Relaxed structures: In0.25Ga0.75Sb/Al0.5625Ga0.4375Sb on In0.25Ga0.75Sb(001)

Each layer is strained to the substrate's lattice, and an alloy is one quasirandom cell.

Bulk Al0.5625Ga0.4375Sb, strained in its (001) plane (9 Al, 7 Ga and 16 Sb atoms), relaxed in r2SCAN+rVV10:
32
Lattice="8.7879 0 0 0 8.7879 0 0 0 12.1511" pbc="T T T"
Ga 4.399 4.399 0.767
Al 8.784 4.399 0.764
Al 4.398 8.784 0.769
Al 8.784 8.784 0.767
Sb 2.205 4.405 2.276
Sb 6.583 4.395 2.286
Sb 2.197 8.778 2.289
Sb 6.591 8.787 2.299
Al 2.2 2.204 3.8
Ga 6.588 2.204 3.802
Ga 2.2 6.583 3.802
Ga 6.588 6.583 3.802
Sb 4.404 2.205 5.319
Sb 8.778 2.207 5.315
Sb 4.395 6.582 5.31
Sb 8.787 6.581 5.306
Ga 4.398 4.399 6.826
Ga 8.783 4.399 6.826
Al 4.399 8.784 6.83
Al 8.783 8.785 6.829
Sb 2.199 0 8.35
Sb 2.197 4.395 8.333
Sb 6.591 4.403 8.342
Sb 6.589 8.778 8.36
Al 2.199 2.203 9.869
Al 6.59 2.202 9.871
Al 2.198 6.585 9.867
Ga 6.589 6.583 9.869
Sb 0 2.199 11.395
Sb 4.394 2.207 11.401
Sb 4.403 6.581 11.392
Sb 8.778 6.589 11.385

A superlattice of the two layers (13 Al, 28 Ga, 7 In and 48 Sb atoms), relaxed in r2SCAN:
96
Lattice="8.7879 0 0 0 8.7879 0 0 0 36.8723" pbc="T T T"
Ga 4.452 0.002 0.767
In 8.743 0.005 0.76
Ga 4.437 4.391 0.768
Ga 8.738 4.393 0.755
Sb 2.189 4.393 2.179
Sb 2.293 0.003 2.26
Sb 6.509 0.008 2.44
Sb 6.589 4.386 2.358
In 2.205 2.221 3.921
Ga 6.571 2.215 3.939
In 2.205 6.57 3.915
Ga 6.572 6.572 3.898
Sb 8.699 2.197 5.529
Sb 4.494 6.578 5.514
Sb 8.679 6.591 5.492
Sb 4.472 2.209 5.552
Ga 4.437 4.412 7.022
Ga 8.734 4.411 7.019
Ga 4.439 8.77 7.025
Ga 8.734 8.77 7.022
Sb 2.204 4.476 8.449
Sb 2.193 8.699 8.47
Sb 6.588 0 8.596
Sb 6.573 4.396 8.574
In 2.214 2.206 10.08
Ga 6.571 2.213 10.08
Ga 2.216 6.573 10.066
Ga 6.577 6.577 10.077
Sb 8.777 6.512 11.544
Sb 8.682 2.282 11.632
Sb 4.412 6.591 11.618
Sb 4.498 2.193 11.706
Ga 4.443 4.414 13.168
Ga 8.725 4.422 13.165
Ga 4.461 8.764 13.178
In 8.736 8.766 13.192
Sb 2.19 4.398 14.568
Sb 2.302 0 14.667
Sb 6.582 4.421 14.773
Sb 6.5 8.766 14.87
In 2.216 2.23 16.312
Ga 6.562 2.224 16.313
In 2.216 6.562 16.317
Ga 6.562 6.566 16.358
Sb 4.481 2.23 17.95
Sb 8.693 2.199 17.896
Sb 8.701 6.591 17.912
Sb 4.473 6.561 17.966
Al 4.428 0.004 19.437
Al 8.753 0.003 19.422
Al 8.757 4.393 19.418
Ga 4.434 4.393 19.479
Sb 2.195 4.396 20.916
Sb 2.193 8.786 20.915
Sb 6.594 0.002 20.991
Sb 6.601 4.392 20.994
Al 2.197 2.201 22.446
Ga 2.196 6.586 22.435
Ga 6.594 2.201 22.49
Ga 6.593 6.587 22.485
Sb 0.002 2.205 23.981
Sb 4.395 2.204 23.977
Sb 0.012 6.585 23.967
Sb 4.384 6.585 23.963
Ga 0.002 4.4 25.48
Ga 4.394 4.4 25.48
Al 0.003 8.784 25.487
Al 4.395 8.784 25.486
Sb 2.199 0 27.002
Sb 2.197 4.394 26.99
Sb 6.593 4.403 26.992
Sb 6.593 8.777 27.005
Al 2.196 2.2 28.514
Al 6.595 2.198 28.518
Al 2.195 6.588 28.511
Ga 6.593 6.585 28.516
Sb 0.006 2.197 30.045
Sb 4.392 2.196 30.032
Sb 4.401 6.592 30.022
Sb 8.783 6.59 30.034
Ga 4.394 4.4 31.516
Al 0.007 4.399 31.561
Al 0.005 8.782 31.568
Al 4.393 8.783 31.564
Sb 6.562 4.395 33.032
Sb 6.59 -0.001 33.079
Sb 2.234 4.403 33.058
Sb 2.202 8.773 33.103
Al 2.223 2.214 34.597
Ga 6.568 2.219 34.555
Ga 2.225 6.567 34.61
Ga 6.57 6.569 34.557
Sb 8.759 2.289 36.033
Sb 8.764 6.504 36.039
Sb 4.43 2.197 36.126
Sb 4.428 6.589 36.129
